Relaxed structures from a DFT study of the Σ3 (774)/(558)[1-10] asymmetric tilt grain boundary in bcc Mo

They can include metastable forms and reference structures, such as a clean host or a free molecule. Learned potentials proposed many of the starting structures, and made any amorphous part.

One form of the boundary (Mo88), relaxed in r2SCAN:
88
Lattice="4.4559 0 0 2.2279 11.8939 -0.0024 0 -1.1952 26.5092" pbc="T T T"
Mo 5.57 8.551 0.145
Mo 3.342 1.882 0.449
Mo 3.342 7.093 0.733
Mo 1.114 0.417 1.028
Mo 1.114 5.634 1.34
Mo 5.57 10.853 1.62
Mo 3.342 4.166 1.928
Mo 3.342 9.391 2.225
Mo 1.114 2.711 2.496
Mo 5.57 7.927 2.807
Mo 3.342 1.25 3.106
Mo 3.342 6.472 3.375
Mo 3.342 11.675 3.696
Mo 1.114 5.004 3.997
Mo 5.57 10.22 4.266
Mo 3.342 3.546 4.588
Mo 3.342 8.756 4.867
Mo 1.114 2.102 5.052
Mo 5.57 7.289 5.466
Mo 3.342 0.605 5.824
Mo 3.342 5.884 5.897
Mo 3.342 11.023 6.382
Mo 1.114 4.313 6.774
Mo 5.57 9.584 6.763
Mo 1.114 1.56 7.447
Mo 3.342 8.054 7.65
Mo 3.342 5.208 8.25
Mo 3.342 2.562 8.395
Mo 3.342 -0.157 8.61
Mo 5.57 8.979 9.139
Mo 5.57 6.307 9.251
Mo 1.114 3.599 9.581
Mo 1.114 0.822 9.861
Mo 3.342 10.046 10.161
Mo 3.342 7.326 10.441
Mo 3.342 4.625 10.763
Mo 3.342 1.903 11.034
Mo 5.57 11.097 11.33
Mo 5.57 8.369 11.65
Mo 5.57 5.672 11.933
Mo 1.114 2.932 12.201
Mo 1.114 0.237 12.518
Mo 3.342 9.419 12.8
Mo 3.342 6.705 13.1
Mo 3.342 3.988 13.409
Mo 3.342 1.274 13.709
Mo 5.57 10.456 13.991
Mo 5.57 7.761 14.308
Mo 1.114 5.021 14.576
Mo 1.114 2.325 14.859
Mo 1.114 -0.403 15.179
Mo 3.342 8.79 15.475
Mo 3.342 6.068 15.746
Mo 3.342 3.367 16.068
Mo 3.342 0.647 16.348
Mo 5.57 9.871 16.648
Mo 5.57 7.095 16.928
Mo 1.114 4.387 17.258
Mo 1.114 1.714 17.37
Mo 3.342 10.85 17.899
Mo 3.342 8.132 18.114
Mo 3.342 5.485 18.259
Mo 3.342 2.639 18.859
Mo 5.57 9.134 19.062
Mo 1.114 1.109 19.746
Mo 5.57 6.381 19.735
Mo 3.342 -0.329 20.127
Mo 3.342 4.81 20.612
Mo 3.342 10.089 20.685
Mo 1.114 3.404 21.043
Mo 5.57 8.592 21.457
Mo 3.342 1.937 21.642
Mo 3.342 7.147 21.921
Mo 1.114 0.474 22.243
Mo 5.57 5.689 22.512
Mo 3.342 -0.981 22.813
Mo 3.342 4.221 23.134
Mo 3.342 9.444 23.403
Mo 1.114 2.767 23.702
Mo 5.57 7.983 24.013
Mo 3.342 1.302 24.284
Mo 3.342 6.528 24.581
Mo 1.114 -0.16 24.889
Mo 5.57 5.06 25.169
Mo 5.57 10.277 25.481
Mo 3.342 3.6 25.776
Mo 3.342 8.811 26.06
Mo 1.114 2.142 26.364

One form of the boundary (Mo176), relaxed in r2SCAN:
176
Lattice="8.9117 0 -0.005 2.2279 11.8939 0.0094 -2.1979 -0.3237 26.4736" pbc="T T T"
Mo 5.564 8.543 0.118
Mo 10.032 8.545 0.12
Mo 3.341 1.882 0.456
Mo 7.799 1.882 0.462
Mo 3.342 7.096 0.733
Mo 7.798 7.088 0.734
Mo 1.111 0.419 1.03
Mo 5.573 0.421 1.03
Mo 1.108 5.626 1.334
Mo 5.576 5.625 1.334
Mo 5.568 10.851 1.616
Mo 10.027 10.86 1.615
Mo 3.342 4.179 1.923
Mo 7.799 4.179 1.968
Mo 3.339 9.385 2.188
Mo 7.801 9.384 2.185
Mo 1.091 2.725 2.544
Mo 5.594 2.725 2.544
Mo 5.573 7.923 2.765
Mo 10.023 7.92 2.763
Mo 3.342 1.242 3.083
Mo 7.799 1.273 3.109
Mo 3.341 6.459 3.386
Mo 7.798 6.451 3.398
Mo 3.325 11.692 3.663
Mo 7.815 11.696 3.662
Mo 5.591 4.99 4.048
Mo 1.094 4.988 4.051
Mo 5.57 10.219 4.247
Mo 10.025 10.241 4.241
Mo 3.342 3.541 4.464
Mo 7.799 3.533 4.748
Mo 3.339 8.747 4.846
Mo 7.802 8.764 4.843
Mo 1.09 2.028 5.182
Mo 5.595 2.032 5.179
Mo 1.112 7.367 5.27
Mo 5.571 7.363 5.272
Mo 3.342 0.557 5.769
Mo 7.799 0.697 5.942
Mo 3.345 5.729 6.089
Mo 7.802 5.789 6.076
Mo 3.316 11.035 6.113
Mo 7.822 11.044 6.115
Mo 3.343 2.947 6.816
Mo 5.577 9.432 6.979
Mo 10.026 9.419 6.975
Mo 0.954 3.83 7.443
Mo 5.737 3.833 7.447
Mo 1.13 6.485 7.539
Mo 5.567 6.492 7.543
Mo 1.125 1.218 7.897
Mo 5.571 1.225 7.892
Mo 3.359 10.253 8.413
Mo 7.797 10.253 8.415
Mo 3.347 7.604 8.498
Mo 7.807 7.611 8.497
Mo 7.804 4.845 8.77
Mo 3.351 4.885 8.844
Mo 7.805 2.142 9.006
Mo 3.349 2.149 9.15
Mo 5.579 11.354 9.401
Mo 10.032 11.375 9.361
Mo 1.127 8.617 9.709
Mo 5.573 8.614 9.711
Mo 1.11 5.895 10.008
Mo 5.589 5.894 10.008
Mo 1.107 3.198 10.284
Mo 5.592 3.196 10.284
Mo 1.115 0.491 10.571
Mo 5.584 0.49 10.571
Mo 3.345 9.663 10.907
Mo 7.811 9.665 10.908
Mo 3.349 6.944 11.187
Mo 7.806 6.94 11.176
Mo 3.348 4.227 11.45
Mo 7.806 4.211 11.426
Mo 7.806 1.524 11.735
Mo 3.349 1.522 11.763
Mo 1.122 10.709 12.061
Mo 5.578 10.705 12.064
Mo 5.579 7.989 12.35
Mo 1.121 7.991 12.354
Mo 1.122 5.283 12.661
Mo 5.577 5.278 12.656
Mo 1.118 2.566 12.924
Mo 5.581 2.566 12.923
Mo 1.112 -0.15 13.227
Mo 5.587 -0.15 13.237
Mo 3.346 9.028 13.55
Mo 7.809 9.028 13.549
Mo 3.349 6.316 13.817
Mo 7.805 6.311 13.812
Mo 3.348 3.605 14.123
Mo 7.806 3.603 14.118
Mo 3.349 0.889 14.409
Mo 7.805 0.885 14.411
Mo 1.121 10.07 14.737
Mo 5.578 10.072 14.71
Mo 1.121 7.383 15.046
Mo 5.579 7.367 15.023
Mo 1.12 4.654 15.296
Mo 5.578 4.65 15.285
Mo 1.116 1.929 15.565
Mo 5.582 1.931 15.566
Mo 3.343 11.104 15.902
Mo 7.812 11.103 15.901
Mo 3.335 8.398 16.189
Mo 7.819 8.396 16.189
Mo 3.338 5.7 16.465
Mo 7.817 5.699 16.465
Mo 3.354 2.98 16.762
Mo 7.8 2.977 16.764
Mo -1.105 0.219 17.112
Mo 3.348 0.24 17.072
Mo 5.577 9.445 17.322
Mo 1.122 9.452 17.466
Mo 5.576 6.709 17.629
Mo 1.123 6.749 17.703
Mo 1.119 3.983 17.975
Mo 5.58 3.99 17.974
Mo 1.13 1.341 18.057
Mo 5.568 1.341 18.059
Mo 3.356 10.369 18.58
Mo 7.802 10.376 18.576
Mo 3.36 5.102 18.93
Mo 7.796 5.109 18.933
Mo 3.19 7.761 19.026
Mo 7.972 7.765 19.029
Mo -1.099 2.175 19.497
Mo 3.35 2.162 19.494
Mo 5.584 8.647 19.657
Mo 1.105 0.55 20.357
Mo 5.611 0.559 20.36
Mo 1.125 5.805 20.396
Mo 5.582 5.865 20.384
Mo 1.128 10.897 20.53
Mo 5.585 11.037 20.704
Mo 3.355 4.231 21.2
Mo 7.815 4.227 21.203
Mo 3.332 9.562 21.294
Mo 7.837 9.566 21.291
Mo 1.125 2.83 21.63
Mo 5.588 2.847 21.627
Mo 1.127 8.061 21.725
Mo 5.585 8.053 22.009
Mo -1.099 1.353 22.232
Mo 3.357 1.375 22.226
Mo 3.336 6.604 22.425
Mo 7.833 6.606 22.422
Mo 1.112 -0.102 22.811
Mo 5.602 -0.098 22.81
Mo 1.129 5.143 23.075
Mo 5.586 5.135 23.086
Mo 1.128 10.321 23.364
Mo 5.585 10.352 23.39
Mo -1.097 3.674 23.71
Mo 3.354 3.671 23.708
Mo 3.333 8.869 23.929
Mo 7.836 8.869 23.929
Mo 1.126 2.21 24.288
Mo 5.588 2.209 24.284
Mo 1.128 7.415 24.505
Mo 5.585 7.415 24.55
Mo -1.1 0.734 24.858
Mo 3.359 0.743 24.857
Mo 3.351 5.969 25.139
Mo 7.819 5.968 25.139
Mo 3.354 11.173 25.442
Mo 7.816 11.175 25.443
Mo 1.129 4.506 25.739
Mo 5.585 4.498 25.74
Mo 1.128 9.712 26.011
Mo 5.586 9.712 26.016
Mo -1.105 3.049 26.353
Mo 3.363 3.051 26.354

One form of the boundary (Mo89), relaxed in r2SCAN:
89
Lattice="4.4559 0 0 2.2279 11.8939 0.0067 -2.2279 -5.8014 26.7635" pbc="T T T"
Mo 2.228 2.592 0.094
Mo 2.228 7.838 0.487
Mo 4.456 1.138 0.72
Mo 4.456 6.368 1.026
Mo 4.456 11.567 1.343
Mo 2.228 4.909 1.597
Mo 2.228 10.126 1.992
Mo 4.456 3.429 2.16
Mo 4.456 8.679 2.576
Mo 2.228 1.97 2.725
Mo 2.228 7.219 3.107
Mo 0 0.488 3.388
Mo 4.456 5.758 3.64
Mo 4.456 10.91 4.12
Mo 2.228 4.292 4.205
Mo 2.228 9.434 4.721
Mo 4.456 2.81 4.801
Mo 2.228 1.452 5.209
Mo 4.456 7.967 5.175
Mo 2.228 6.601 5.914
Mo 0 -0.218 6.034
Mo 4.456 5.085 6.043
Mo 2.228 3.461 6.909
Mo 4.456 9.739 7.257
Mo 2.228 0.501 7.425
Mo 4.456 7.141 7.796
Mo 4.456 4.26 8.308
Mo 0 1.621 8.398
Mo 0 -1.167 8.614
Mo 2.228 8.089 8.834
Mo 2.228 5.399 9.244
Mo 2.228 2.63 9.59
Mo 2.228 -0.107 9.871
Mo 4.456 9.101 10.116
Mo 4.456 6.427 10.428
Mo 4.456 3.693 10.787
Mo 0 0.94 11.025
Mo 0 -1.776 11.276
Mo 2.228 7.453 11.599
Mo 2.228 4.746 11.912
Mo 2.228 1.999 12.205
Mo 2.228 -0.718 12.507
Mo 4.456 8.491 12.788
Mo 4.456 5.795 13.094
Mo 4.456 3.054 13.383
Mo 0 0.313 13.673
Mo 0 -2.384 13.979
Mo 2.228 6.826 14.26
Mo 2.228 4.109 14.561
Mo 2.228 1.362 14.855
Mo 2.228 -1.346 15.168
Mo 4.456 7.884 15.491
Mo 4.456 5.168 15.741
Mo 0 2.415 15.98
Mo 0 -0.32 16.339
Mo 0 -2.993 16.651
Mo 2.228 6.214 16.896
Mo 2.228 3.478 17.177
Mo 2.228 0.709 17.523
Mo 2.228 -1.982 17.932
Mo 4.456 7.274 18.153
Mo 4.456 4.487 18.369
Mo 0 1.847 18.459
Mo 0 -1.033 18.971
Mo 2.228 5.607 19.341
Mo 0 -3.631 19.51
Mo 2.228 2.646 19.857
Mo 0 1.022 20.724
Mo 4.456 6.326 20.733
Mo 2.228 -0.494 20.853
Mo 0 -1.859 21.592
Mo 2.228 4.656 21.558
Mo 2.228 -3.327 22.045
Mo 0 3.298 21.966
Mo 0 -4.802 22.647
Mo 2.228 1.815 22.562
Mo 0 0.35 23.127
Mo 4.456 5.619 23.379
Mo 2.228 -1.111 23.66
Mo 2.228 4.138 24.041
Mo 0 -2.572 24.19
Mo 0 2.678 24.607
Mo 2.228 -4.019 24.774
Mo 2.228 1.198 25.17
Mo 0 -5.46 25.424
Mo 0 -0.26 25.741
Mo 0 4.969 26.047
Mo 2.228 -1.731 26.279
Mo 2.228 3.516 26.673
